Relaxed structures from a DFT study of an O vacancy near the interface of amorphous Al2O3 on amorphous SiO2

They can include metastable forms and reference structures, such as a clean host or a free molecule. Learned potentials proposed many of the starting structures, and made any amorphous part.

A periodic cell (Al52O147Si35, charge +1, net moment 1 μB), relaxed in r2SCAN:
234
Lattice="11 0 0 0 11 0 0 0 24.3453" pbc="T T T"
Al 2.382 8.398 0.028
Al 5.358 0.993 0.118
Al 2.502 2.898 0.13
O 2.869 6.334 0.18
Si 7.129 7.409 0.226
O 4.188 8.697 0.346
O 1.048 1.942 0.363
Si 8.908 5.149 0.401
O 4.077 2.151 0.499
Al 6.003 4.805 0.563
O 2.369 10.284 0.593
Al 0.866 0.207 0.753
Al 10.524 2.804 0.84
O 7.658 4.345 1.131
O 9.457 1.527 1.183
O 6.07 6.535 1.157
Al 9.854 7.756 1.207
O 8.093 8.302 1.229
O 9.554 6.033 1.641
Al 3.83 10.007 1.592
O 5.14 0.181 1.726
O 1.859 7.981 1.681
O 2.641 3.696 1.761
Al 2.385 6.301 1.912
O 5.443 4.102 2.063
Al 4.178 2.941 2.166
O 10.925 3.541 2.398
O 0.614 10.852 2.506
Al 8.514 1.258 2.564
O 10.517 8.517 2.586
Al 7.42 9.084 2.81
O 7.5 10.827 2.773
Al 5.441 6.765 2.887
Al 1.257 9.18 2.854
Al 7.139 4.101 2.979
Al 10.326 5.143 2.987
O 1.21 5.531 2.972
O 5.815 8.449 2.955
O 7.091 2.264 3.093
Al 5.933 0.852 3.242
Al 1.525 3.667 3.189
O 3.697 6.424 3.151
O 3.069 9.854 3.169
O 4.422 1.98 3.623
O 8.764 4.373 3.693
Al 0.32 0.86 3.92
O 1.661 1.978 3.894
O 6.374 5.609 3.914
O 9.597 1.339 3.977
O 8.397 8.389 4.081
O 10.171 6.261 4.329
Al 10.2 7.989 4.313
O 2.769 4.048 4.437
O 0.972 8.559 4.505
Al 3.021 5.747 4.726
Al 3.869 10.271 4.667
O 5.554 10.81 4.66
Al 3.167 2.322 4.979
Al 9.129 5.183 5.338
Al 9.411 2.353 5.417
O 10.883 3.287 5.415
O 0.248 10.888 5.469
O 3.008 0.52 5.599
O 3.567 8.798 5.623
Al 6.213 5.942 5.733
O 4.395 5.707 5.786
Al 7.882 8.208 5.778
Al 1.878 8.329 5.948
O 8.001 6.386 6.001
O 8.391 3.641 6.08
O 1.982 6.584 6.08
O 7.981 10.024 6.116
Al 6.508 0.018 6.191
O 6.107 7.725 6.179
O 9.841 8.329 6.198
O 6.548 1.662 6.547
Al 9.699 10.413 6.456
Al 1.607 0.142 6.581
O 3.544 2.948 6.694
O 10.306 5.469 6.728
O 9.494 1.218 6.759
Al 4.734 8.531 6.902
Al 10.995 3.915 7.013
O 6.091 4.6 7.008
Al 7.08 3.158 7.109
Al 4.328 4.559 7.229
O 5.609 10.007 7.259
O 1.696 9.5 7.353
Al 9.829 6.927 7.581
O 1.282 1.438 7.713
O 1.561 4.228 7.677
Al 1.845 5.946 7.772
Al 2.521 2.795 8.239
O 10.129 10.465 8.213
Al 10.521 1.295 8.335
O 3.546 5.905 8.295
O 10.155 3.095 8.377
O 0.477 6.949 8.45
O 8.805 8.102 8.579
O 4.019 8.772 8.551
O 8.677 5.673 8.707
O 7.332 3.257 8.922
O 4.243 3.659 8.996
Al 2.437 9.388 9.011
Al 5.714 9.651 8.998
Al 8.943 4.022 9.248
Al 8.945 9.708 9.265
O 7.335 10.4 9.344
Al 7.713 6.973 9.354
O 6.237 7.936 9.64
O 5.072 0.183 9.71
Al 5.833 3.664 9.823
O 1.953 2.713 9.942
O 2.447 10.854 9.98
Al 3.728 5.334 10.076
O 10.856 1.017 10.2
O 1.802 5.427 10.158
Al 0.741 6.844 10.206
O 1.898 8.21 10.313
O 5.651 5.314 10.369
Al 6.692 0.687 10.505
Al 1.604 1.231 10.825
O 9.686 4.129 10.834
O 8.316 1.272 10.904
O 9.5 9.877 10.905
O 7.812 6.694 11.11
O 4 6.851 11.112
Al 4.046 10.837 11.105
Si 9.657 0.443 11.226
O 5.993 2.509 11.164
Al 5.832 6.979 11.195
O 10.404 7.153 11.245
Al 1.565 3.95 11.266
Si 2.944 7.98 11.621
O 3.328 4.143 11.725
O 3.74 9.306 11.852
O 5.835 10.96 11.925
O 3.096 0.956 12.094
Si 9.075 7 12.068
O 0.966 2.395 12.197
Si 9.195 4.299 12.336
O 7.606 4.134 12.481
O 0.814 5.001 12.516
O 10.143 0.718 12.745
Si 6.441 3.034 12.685
O 2.017 7.373 12.781
O 6.072 7.757 12.751
Si 10.822 2.071 13.335
Si 3.681 4.01 13.326
O 8.651 7.926 13.289
O 9.825 3.342 13.435
O 5.295 3.923 13.398
Si 6.153 0.238 13.487
O 6.869 1.718 13.537
Si 1.569 5.985 13.54
Si 3.282 1.056 13.733
Si 7.111 8.358 13.812
O 3.161 2.642 14.041
O 7.038 9.995 13.999
O 2.946 5.254 14.071
O 4.704 0.425 14.188
O 2.151 0.188 14.474
O 0.515 6.409 14.672
O 0.209 1.794 14.861
O 6.981 7.742 15.281
Si 1.075 0.645 15.608
O 0.2 10.413 16.12
Si 10.916 6.544 16.165
O 9.712 5.481 16.405
O 10.318 8.029 16.406
O 1.85 1.295 16.836
Si 6.818 7.877 16.884
O 1.116 6.261 17.189
O 5.351 7.314 17.236
Si 10.658 9.373 17.24
O 7.043 9.458 17.297
O 8.121 1.218 17.593
O 1.688 3.738 17.641
O 7.758 6.771 17.591
Si 8.797 5.551 17.759
O 3.157 8.338 17.91
O 8.159 4.045 17.959
O 9.406 9.997 18.022
Si 1.864 2.225 18.139
Si 7.932 10.622 18.073
Si 1.832 5.242 18.204
O 3.385 5.699 18.228
Si 4.169 7.125 18.286
O 0.686 9.02 18.416
Si 7.98 2.545 18.593
O 3.292 2.024 18.875
O 9.744 6.091 18.961
Si 2.173 9.016 18.991
O 0.735 1.724 19.212
O 6.497 2.307 19.236
O 2.609 10.525 19.26
O 7.272 10.79 19.553
O 1.095 5.256 19.655
O 9.035 2.44 19.842
O 4.674 7.266 19.833
Si 3.318 0.795 19.937
O 4.82 0.406 20.237
Si 6.317 0.969 20.159
Si 10.662 5.75 20.256
O 2.299 8.124 20.338
Si 0.786 1.399 20.82
O 9.716 4.711 21.045
Si 3.627 7.522 21.054
O 2.372 1.231 21.203
Si 9.567 3.143 21.22
O 10.966 0.102 21.296
O 10.99 6.84 21.366
O 0.057 2.613 21.59
O 6.619 1.356 21.668
O 3.343 6.189 21.905
O 4.279 8.624 22.041
O 9.9 8.968 22.128
O 8.55 2.857 22.44
Si 10.095 10.506 22.545
Si 0.006 7.87 22.596
O 8.673 0.241 22.729
Si 7.713 1.527 22.826
O 1.514 8.364 22.906
O 2.485 4.056 23.237
Si 3.42 5.355 23.285
Si 5.047 9.142 23.332
O 5.126 10.714 23.358
O 6.462 8.355 23.487
O 4.954 4.906 23.586
O 8.009 6.223 23.865
O 10.497 7.337 24.038
O 10.816 10.493 23.975
O 6.883 1.738 24.195
O 10.021 4.17 24.215

A periodic cell (Al52O147Si35, charge +2), relaxed in HSE06:
234
Lattice="11 0 0 0 11 0 0 0 24.3453" pbc="T T T"
Al 2.387 8.347 0.045
Al 5.37 1.002 0.113
Al 2.521 2.906 0.158
O 2.893 6.321 0.212
Si 7.126 7.394 0.255
O 4.181 8.698 0.347
O 1.073 1.947 0.382
Si 8.912 5.136 0.423
O 4.099 2.167 0.523
Al 6.022 4.801 0.595
O 2.333 10.246 0.605
Al 0.851 0.208 0.726
Al 10.544 2.8 0.843
O 9.485 1.515 1.168
O 7.669 4.335 1.174
O 6.075 6.524 1.198
Al 9.853 7.734 1.201
O 8.096 8.274 1.256
Al 3.811 10.023 1.566
O 5.123 0.194 1.729
O 9.57 6.012 1.66
O 1.873 7.949 1.709
O 2.655 3.687 1.81
Al 2.402 6.274 1.945
O 5.457 4.101 2.103
Al 4.194 2.933 2.19
O 10.942 3.528 2.411
Al 8.506 1.235 2.514
O 0.612 10.868 2.487
O 10.514 8.531 2.559
Al 7.415 9.073 2.808
Al 1.256 9.196 2.817
O 7.485 10.816 2.751
Al 5.456 6.752 2.921
Al 7.135 4.085 2.996
Al 10.345 5.121 3.003
O 1.229 5.507 3.026
O 5.822 8.432 2.99
O 7.101 2.247 3.1
Al 5.939 0.842 3.227
Al 1.532 3.655 3.236
O 3.716 6.393 3.191
O 3.064 9.889 3.155
O 4.425 1.984 3.659
O 8.756 4.33 3.741
Al 0.309 0.871 3.891
O 9.584 1.323 3.931
O 1.663 1.973 3.951
O 6.378 5.6 3.978
O 8.394 8.408 4.09
O 10.126 6.286 4.298
Al 10.193 8.016 4.282
O 2.783 4.03 4.515
O 0.961 8.585 4.473
Al 3.863 10.32 4.636
O 5.552 10.836 4.667
Al 3.046 5.732 4.756
Al 3.179 2.327 5.021
Al 9.348 2.404 5.302
O 10.83 3.337 5.31
Al 9.102 5.239 5.321
O 0.243 10.877 5.43
O 3.028 0.55 5.644
O 3.569 8.853 5.604
Al 6.191 5.967 5.78
Al 7.877 8.243 5.79
O 4.374 5.746 5.89
Al 1.889 8.339 5.89
O 1.938 6.598 5.998
O 8.008 6.418 6.08
O 7.956 10.06 6.097
Al 6.515 0.084 6.171
O 8.441 3.696 6.159
O 6.106 7.764 6.154
O 9.828 8.384 6.172
Al 9.684 10.403 6.369
Al 1.591 0.102 6.535
O 6.567 1.727 6.535
O 9.48 1.225 6.641
O 10.326 5.535 6.702
O 3.503 2.99 6.892
Al 10.832 3.906 6.919
Al 4.766 8.619 6.854
Al 7.088 3.207 7.141
O 6.077 4.635 7.071
O 1.669 9.479 7.322
O 5.654 10.079 7.279
Al 4.292 4.637 7.378
O 1.37 4.207 7.634
Al 1.594 5.942 7.623
Al 9.717 6.955 7.571
O 1.175 1.359 7.68
Al 10.414 1.262 8.225
Al 2.228 2.755 8.151
O 9.975 10.471 8.184
O 10.12 3.043 8.314
O 3.226 5.873 8.314
O 0.377 7.021 8.445
O 8.548 8.129 8.431
O 4.028 8.809 8.472
O 8.857 5.758 8.819
O 7.427 3.312 8.948
Al 2.438 9.32 8.96
Al 5.65 9.737 9.006
Al 8.7 9.727 9.104
O 4.479 4.064 9.229
Al 9.04 4.076 9.214
Al 7.634 6.903 9.445
O 7.302 10.723 9.41
O 6.214 8.169 9.695
O 4.941 0.199 9.751
O 1.91 2.682 9.909
Al 6.08 4.008 9.894
O 2.367 10.743 10.003
Al 3.382 5.264 10.058
O 10.784 0.883 10.169
Al 0.673 6.91 10.197
O 2.043 8.067 10.216
O 1.543 5.374 10.252
O 6.467 5.68 10.268
Al 6.455 0.847 10.538
Al 1.598 1.176 10.795
O 9.707 3.817 10.803
O 9.256 9.799 10.912
O 5.944 2.577 11.093
O 4.128 6.648 11.05
O 8.078 7.377 11.074
Al 3.956 10.722 11.128
Al 5.939 7.203 11.225
Si 9.727 0.351 11.292
O 8.463 1.463 11.3
Al 1.358 3.915 11.356
O 10.614 7.599 11.35
Si 3.04 7.799 11.538
O 3.155 4.129 11.722
O 3.874 9.117 11.743
Si 9.223 8.21 11.772
Si 8.891 3.071 11.934
O 5.782 0.019 11.965
O 3.021 0.843 12.102
O 0.921 2.263 12.19
O 7.59 3.913 12.34
O 10.41 0.335 12.739
Si 6.27 3.062 12.687
O 0.724 4.893 12.676
O 2.089 7.231 12.68
O 6.186 7.825 12.829
O 9.636 2.791 13.297
Si 3.564 4.033 13.308
O 5.193 4.069 13.28
O 8.761 8.505 13.268
Si 10.879 1.792 13.384
Si 6.023 0.266 13.555
O 6.63 1.788 13.597
Si 1.506 5.959 13.569
Si 3.195 1.017 13.738
Si 7.207 8.498 13.873
O 3.159 2.61 13.983
O 2.878 5.228 14.131
O 6.935 10.106 14.128
O 4.572 0.348 14.227
O 2.058 0.163 14.469
O 0.539 6.555 14.687
O 0.17 1.7 14.935
O 7.167 7.789 15.299
Si 1.087 0.595 15.706
Si 10.93 6.561 16.183
O 0.251 10.372 16.257
O 9.746 5.472 16.396
O 10.306 8.019 16.5
O 1.928 1.312 16.834
Si 6.89 7.863 16.898
O 1.149 6.244 17.169
O 5.393 7.338 17.192
O 7.111 9.43 17.349
Si 10.678 9.329 17.362
O 8.153 1.18 17.618
O 7.767 6.712 17.605
O 1.74 3.738 17.651
Si 8.827 5.51 17.748
O 8.195 4.002 17.931
O 3.206 8.334 17.925
O 9.45 9.987 18.142
Si 7.969 10.601 18.135
Si 1.915 2.233 18.155
Si 1.875 5.249 18.195
O 3.429 5.703 18.195
Si 4.226 7.12 18.263
O 0.723 8.944 18.504
Si 8.005 2.522 18.595
O 3.328 2.02 18.901
O 9.769 6.041 18.955
Si 2.228 8.992 19.023
O 0.769 1.717 19.195
O 6.518 2.293 19.23
O 2.634 10.517 19.244
O 1.139 5.274 19.644
O 7.285 10.79 19.596
O 9.053 2.435 19.846
O 4.738 7.225 19.814
Si 3.336 0.776 19.944
Si 6.325 0.974 20.172
Si 10.696 5.734 20.248
O 4.836 0.394 20.252
O 2.387 8.114 20.369
Si 0.796 1.374 20.8
Si 3.715 7.492 21.05
O 9.77 4.691 21.052
O 10.951 0.085 21.248
O 2.374 1.193 21.2
Si 9.595 3.127 21.22
O 0.003 6.834 21.353
O 0.08 2.584 21.581
O 6.605 1.388 21.68
O 3.416 6.18 21.93
O 4.358 8.599 22.033
O 9.911 8.953 22.12
O 8.584 2.835 22.443
Si 10.091 10.498 22.503
Si 0.003 7.849 22.593
O 8.661 0.217 22.69
Si 7.726 1.517 22.816
O 1.507 8.323 22.938
O 2.505 4.062 23.269
Si 3.452 5.349 23.308
Si 5.061 9.138 23.343
O 5.108 10.71 23.381
O 6.474 8.364 23.538
O 4.974 4.887 23.627
O 7.986 6.193 23.9
O 10.819 10.524 23.926
O 10.462 7.312 24.026
O 6.911 1.711 24.201
O 10.018 4.159 24.235

A periodic cell (Al52O147Si35, charge +1, net moment 1 μB), relaxed in HSE06:
234
Lattice="11 0 0 0 11 0 0 0 24.3453" pbc="T T T"
Al 5.368 1.016 0.116
Al 2.375 8.394 0.051
Al 2.51 2.918 0.159
O 2.887 6.344 0.218
Si 7.114 7.403 0.265
O 1.057 1.964 0.387
Si 8.894 5.144 0.423
O 4.173 8.726 0.354
O 4.088 2.172 0.515
Al 6.004 4.809 0.601
O 2.336 10.282 0.611
Al 0.845 0.228 0.756
Al 10.527 2.805 0.864
O 9.47 1.521 1.196
O 7.652 4.345 1.17
O 6.062 6.531 1.203
Al 9.839 7.754 1.211
O 8.082 8.287 1.263
O 9.56 6.027 1.647
Al 3.809 10.042 1.588
O 5.123 0.214 1.732
O 1.867 7.984 1.711
O 2.652 3.689 1.802
Al 2.394 6.309 1.951
O 5.444 4.099 2.1
Al 4.184 2.93 2.194
O 10.927 3.529 2.43
O 0.601 10.882 2.51
Al 8.501 1.24 2.552
O 10.503 8.539 2.573
Al 7.403 9.078 2.834
Al 1.245 9.211 2.845
O 7.477 10.821 2.767
Al 5.444 6.762 2.934
Al 7.128 4.093 3.003
Al 10.334 5.139 2.989
O 1.208 5.515 2.977
O 5.802 8.445 2.979
O 7.09 2.256 3.097
Al 5.927 0.855 3.247
Al 1.533 3.669 3.222
O 3.703 6.407 3.202
O 3.058 9.906 3.169
O 4.418 1.995 3.667
O 8.751 4.364 3.72
Al 0.305 0.892 3.925
O 1.672 1.983 3.921
O 9.566 1.312 3.97
O 6.362 5.597 3.97
O 8.375 8.379 4.098
O 10.143 6.279 4.302
Al 10.185 8.01 4.302
O 2.768 4.046 4.507
O 0.961 8.577 4.483
Al 3.856 10.316 4.666
O 5.543 10.842 4.67
Al 3.059 5.737 4.784
Al 3.157 2.334 5.032
Al 9.113 5.213 5.317
Al 9.36 2.314 5.404
O 10.861 3.196 5.417
O 0.23 10.879 5.446
O 3 0.548 5.644
O 3.557 8.824 5.59
Al 6.201 5.943 5.785
Al 7.886 8.219 5.819
O 4.385 5.736 5.904
Al 1.877 8.326 5.911
O 1.938 6.582 6.009
O 8.014 6.385 6.07
O 7.953 10.034 6.107
Al 6.514 0.065 6.192
O 8.475 3.666 6.161
O 6.109 7.738 6.153
O 9.835 8.368 6.159
Al 9.685 10.358 6.418
O 6.617 1.716 6.521
Al 1.574 0.095 6.56
O 9.461 1.167 6.741
O 10.339 5.488 6.68
Al 4.75 8.576 6.847
O 3.484 2.98 6.881
Al 10.779 3.849 7.003
O 6.091 4.594 7.041
Al 7.131 3.19 7.175
O 5.585 10.064 7.236
O 1.667 9.468 7.328
Al 4.314 4.601 7.394
Al 1.599 5.897 7.63
Al 9.712 6.863 7.595
O 1.164 1.336 7.712
O 1.341 4.173 7.667
Al 2.22 2.732 8.164
O 10.011 10.389 8.213
Al 10.413 1.206 8.326
O 3.233 5.82 8.312
O 10.106 3.002 8.434
O 0.373 6.965 8.45
O 8.547 8.046 8.378
O 4.01 8.768 8.458
O 8.844 5.681 8.805
O 7.448 3.302 8.956
Al 2.446 9.325 8.974
Al 5.657 9.689 8.979
Al 8.731 9.619 9.112
O 4.512 4.027 9.223
O 7.267 10.504 9.304
Al 9.048 4.032 9.392
Al 7.616 6.839 9.413
O 6.178 8.064 9.624
O 5.009 0.194 9.73
O 1.932 2.665 9.919
Al 6.106 3.952 9.928
O 2.405 10.759 9.989
Al 3.411 5.221 10.067
O 10.81 0.838 10.186
Al 0.683 6.868 10.201
O 2.026 8.063 10.214
O 1.58 5.357 10.267
O 6.476 5.632 10.276
Al 6.609 0.766 10.513
Al 1.589 1.157 10.809
O 9.358 9.693 10.883
O 8.294 1.138 10.951
O 9.803 4.112 10.954
O 4.13 6.634 11.034
O 8.083 7.37 11.022
O 6.09 2.619 11.141
Al 4.023 10.762 11.121
Si 9.627 0.341 11.227
Al 5.942 7.166 11.19
Al 1.369 3.89 11.349
O 10.619 7.474 11.39
Si 3.06 7.806 11.509
O 3.19 4.113 11.714
Si 9.243 8.169 11.746
O 3.896 9.125 11.681
O 5.776 0.046 11.954
O 3.022 0.833 12.109
O 0.879 2.271 12.164
O 7.639 4.201 12.497
Si 9.279 4.381 12.49
O 10.179 0.482 12.724
Si 6.487 3.111 12.694
O 0.773 4.89 12.705
O 2.132 7.248 12.682
O 6.183 7.817 12.787
O 8.756 8.469 13.239
Si 10.742 1.911 13.318
Si 3.639 4.002 13.291
O 5.251 3.951 13.312
O 9.684 3.088 13.382
Si 6.099 0.331 13.52
O 6.834 1.789 13.563
Si 1.595 5.965 13.569
Si 3.228 1.044 13.737
Si 7.199 8.504 13.824
O 3.102 2.631 13.98
O 2.974 5.239 14.095
O 6.938 10.105 14.093
O 4.657 0.486 14.219
O 2.143 0.154 14.508
O 0.63 6.545 14.704
O 0.142 1.664 14.84
O 7.139 7.795 15.26
Si 1.069 0.611 15.636
Si 10.976 6.573 16.174
O 0.259 10.372 16.209
O 9.8 5.473 16.385
O 10.322 8.022 16.472
O 1.829 1.362 16.809
Si 6.902 7.873 16.857
O 1.169 6.294 17.203
O 5.417 7.347 17.214
Si 10.694 9.344 17.318
O 7.131 9.44 17.313
O 8.178 1.197 17.596
O 7.798 6.725 17.552
O 1.729 3.78 17.664
Si 8.856 5.526 17.718
O 8.218 4.02 17.904
O 3.236 8.367 17.937
Si 1.88 2.26 18.128
O 9.466 9.997 18.11
Si 7.987 10.611 18.096
Si 1.887 5.283 18.216
O 3.442 5.73 18.223
Si 4.246 7.145 18.279
O 0.734 8.959 18.47
Si 8.024 2.539 18.567
O 3.311 2.026 18.842
O 9.775 6.06 18.944
Si 2.228 9.011 19.015
O 0.759 1.757 19.205
O 6.536 2.311 19.2
O 2.61 10.537 19.263
O 7.289 10.799 19.553
O 1.148 5.31 19.666
O 9.062 2.461 19.829
O 4.745 7.253 19.835
Si 3.333 0.811 19.913
Si 6.334 0.985 20.131
O 4.837 0.425 20.201
Si 10.695 5.768 20.245
O 2.379 8.126 20.361
Si 0.809 1.414 20.805
O 9.773 4.72 21.046
Si 3.704 7.513 21.057
O 2.396 1.259 21.181
Si 9.588 3.157 21.206
O 0 0.109 21.273
O 10.981 6.874 21.351
O 6.614 1.377 21.643
O 0.066 2.607 21.591
O 3.404 6.2 21.936
O 4.336 8.624 22.044
O 9.909 8.996 22.121
O 8.548 2.884 22.41
Si 10.111 10.536 22.516
Si 10.992 7.884 22.597
O 8.691 0.279 22.684
Si 7.716 1.55 22.79
O 1.5 8.349 22.939
O 2.493 4.081 23.274
Si 3.44 5.37 23.317
Si 5.054 9.154 23.351
O 5.125 10.725 23.377
O 6.46 8.365 23.539
O 4.963 4.905 23.626
O 7.977 6.208 23.9
O 10.82 10.54 23.948
O 10.449 7.353 24.028
O 6.894 1.745 24.167
O 9.998 4.158 24.243

A periodic cell (Al52O147Si35), relaxed in HSE06:
234
Lattice="11 0 0 0 11 0 0 0 24.3453" pbc="T T T"
Al 5.354 1 0.129
Al 2.367 8.413 0.059
Al 2.49 2.899 0.155
O 2.864 6.335 0.218
Si 7.11 7.412 0.265
O 1.032 1.946 0.378
Si 8.877 5.146 0.423
O 4.169 8.713 0.366
O 4.069 2.153 0.511
Al 5.976 4.819 0.593
O 2.354 10.29 0.613
Al 0.849 0.212 0.778
Al 10.503 2.798 0.863
O 7.626 4.351 1.149
O 9.45 1.512 1.21
O 6.047 6.542 1.187
Al 9.836 7.755 1.241
O 8.078 8.299 1.264
O 9.545 6.028 1.645
Al 3.815 10.022 1.615
O 5.131 0.191 1.737
O 1.854 7.991 1.706
O 2.627 3.678 1.781
Al 2.376 6.313 1.948
O 5.422 4.096 2.079
Al 4.162 2.934 2.187
O 10.91 3.537 2.409
O 0.609 10.848 2.527
Al 8.504 1.256 2.593
O 10.513 8.513 2.612
Al 7.404 9.086 2.848
O 7.485 10.829 2.794
Al 5.422 6.767 2.927
Al 1.25 9.178 2.891
Al 7.121 4.104 3
Al 10.31 5.137 2.996
O 1.184 5.522 2.956
O 5.802 8.448 2.972
O 7.078 2.263 3.1
Al 1.507 3.671 3.207
O 3.677 6.427 3.193
O 3.064 9.861 3.189
Al 5.919 0.854 3.265
O 4.408 1.977 3.636
O 8.747 4.383 3.688
Al 0.314 0.857 3.944
O 1.646 1.982 3.905
O 6.357 5.6 3.922
O 9.596 1.342 3.991
O 8.39 8.387 4.099
O 10.162 6.256 4.329
Al 10.193 7.983 4.346
O 2.753 4.054 4.442
O 0.975 8.536 4.531
Al 3.861 10.269 4.696
O 5.543 10.821 4.685
Al 3.021 5.74 4.786
Al 3.148 2.322 4.991
Al 9.128 5.179 5.35
Al 9.419 2.356 5.434
O 10.873 3.313 5.408
O 0.242 10.876 5.475
O 2.986 0.517 5.603
O 3.56 8.794 5.638
O 4.407 5.691 5.808
Al 6.216 5.93 5.751
Al 7.886 8.199 5.804
O 7.991 6.376 5.996
Al 1.875 8.312 5.987
O 8.385 3.634 6.064
O 2.001 6.575 6.141
O 7.978 10.021 6.121
Al 6.508 0.011 6.225
O 6.102 7.716 6.169
O 9.832 8.326 6.204
Al 9.691 10.409 6.478
Al 1.595 0.132 6.599
O 6.575 1.65 6.59
O 3.539 2.94 6.682
O 10.301 5.479 6.726
O 9.505 1.216 6.757
Al 4.733 8.511 6.912
Al 10.995 3.93 7.016
O 6.1 4.574 6.993
Al 7.108 3.154 7.138
Al 4.346 4.533 7.251
O 5.61 9.981 7.269
O 1.691 9.498 7.369
Al 9.839 6.908 7.631
O 1.28 1.443 7.705
O 1.568 4.221 7.666
Al 1.865 5.928 7.875
Al 2.529 2.793 8.236
O 10.124 10.48 8.223
Al 10.523 1.311 8.341
O 3.583 5.869 8.313
O 10.145 3.104 8.356
O 0.482 6.954 8.47
O 4.002 8.751 8.544
O 8.821 8.117 8.578
O 8.723 5.689 8.734
O 7.356 3.294 8.931
O 4.266 3.608 8.968
Al 2.432 9.376 9.034
Al 5.722 9.601 9.01
Al 8.98 4.031 9.311
Al 8.965 9.708 9.302
Al 7.767 6.993 9.408
O 7.333 10.35 9.356
O 6.234 7.896 9.604
O 5.073 0.147 9.684
Al 5.842 3.638 9.827
O 1.962 2.722 9.93
O 2.439 10.862 9.968
Al 3.746 5.321 10.098
O 1.798 5.44 10.101
O 10.866 1.056 10.189
Al 0.694 6.849 10.25
O 1.892 8.198 10.334
O 5.622 5.271 10.383
Al 6.684 0.657 10.483
Al 1.604 1.25 10.823
O 8.303 1.278 10.806
O 9.753 4.087 10.861
O 9.536 9.936 10.915
O 5.974 2.443 11.13
O 7.767 6.682 11.122
O 4.011 6.846 11.101
Al 4.044 10.84 11.078
Si 9.649 0.504 11.202
Al 1.552 3.969 11.242
Al 5.868 6.941 11.193
O 10.324 7.173 11.207
Si 2.969 7.977 11.616
O 3.335 4.144 11.689
O 3.75 9.311 11.81
O 5.83 10.929 11.9
O 3.093 0.951 12.075
Si 9.079 6.764 12.149
O 0.978 2.425 12.189
O 7.651 4.011 12.402
Si 9.22 4.463 12.358
O 0.906 5.072 12.483
Si 6.48 2.972 12.638
O 10.08 0.836 12.72
O 2.09 7.413 12.83
O 6.027 7.726 12.755
Si 10.794 2.168 13.311
O 5.329 3.871 13.343
Si 3.723 3.995 13.281
O 8.618 7.846 13.274
Si 6.148 0.188 13.462
O 6.867 1.659 13.514
O 9.892 3.481 13.454
Si 1.655 6.002 13.54
Si 3.291 1.052 13.707
Si 7.117 8.305 13.774
O 3.19 2.637 14.009
O 3.027 5.247 14.048
O 7.024 9.948 13.975
O 4.697 0.392 14.161
O 2.153 0.203 14.459
O 0.629 6.388 14.71
O 0.196 1.81 14.825
O 6.931 7.727 15.267
Si 1.065 0.675 15.563
O 0.215 10.435 16.106
Si 10.976 6.548 16.165
O 9.774 5.486 16.414
O 10.375 8.033 16.386
O 1.833 1.334 16.796
Si 6.825 7.864 16.859
O 1.138 6.289 17.239
Si 10.686 9.384 17.212
O 5.38 7.295 17.293
O 7.061 9.445 17.277
O 8.137 1.213 17.565
O 7.788 6.766 17.552
O 1.679 3.758 17.67
Si 8.826 5.555 17.736
O 8.185 4.045 17.922
O 3.183 8.323 17.935
O 9.424 9.995 17.99
Si 7.948 10.613 18.034
Si 1.861 2.232 18.11
Si 1.837 5.254 18.24
O 3.395 5.691 18.278
Si 4.187 7.112 18.323
O 0.711 9.044 18.4
Si 8.003 2.547 18.552
O 3.294 2.026 18.834
O 9.734 6.09 18.972
Si 2.188 9.018 18.99
O 0.748 1.706 19.186
O 6.523 2.313 19.203
O 2.632 10.525 19.246
O 7.28 10.791 19.509
O 1.087 5.269 19.683
O 9.054 2.449 19.804
Si 3.328 0.807 19.901
O 4.672 7.257 19.876
Si 6.335 0.972 20.115
O 4.832 0.43 20.194
Si 10.646 5.757 20.268
O 2.304 8.144 20.352
Si 0.801 1.41 20.795
O 9.698 4.712 21.044
Si 3.617 7.529 21.082
O 2.386 1.244 21.169
Si 9.573 3.14 21.188
O 10.975 0.132 21.303
O 10.964 6.833 21.394
O 0.076 2.639 21.539
O 6.636 1.332 21.628
O 3.326 6.202 21.941
O 4.276 8.626 22.067
O 9.926 8.988 22.111
O 8.567 2.824 22.404
Si 10.107 10.521 22.542
Si 10.994 7.875 22.615
O 8.673 0.227 22.729
Si 7.711 1.511 22.797
O 1.507 8.343 22.936
O 2.48 4.062 23.268
Si 3.407 5.365 23.319
Si 5.036 9.148 23.358
O 5.115 10.718 23.374
O 6.447 8.363 23.528
O 4.941 4.919 23.608
O 7.982 6.226 23.895
O 10.826 10.513 23.968
O 10.456 7.378 24.054
O 6.872 1.736 24.154
O 9.971 4.151 24.235
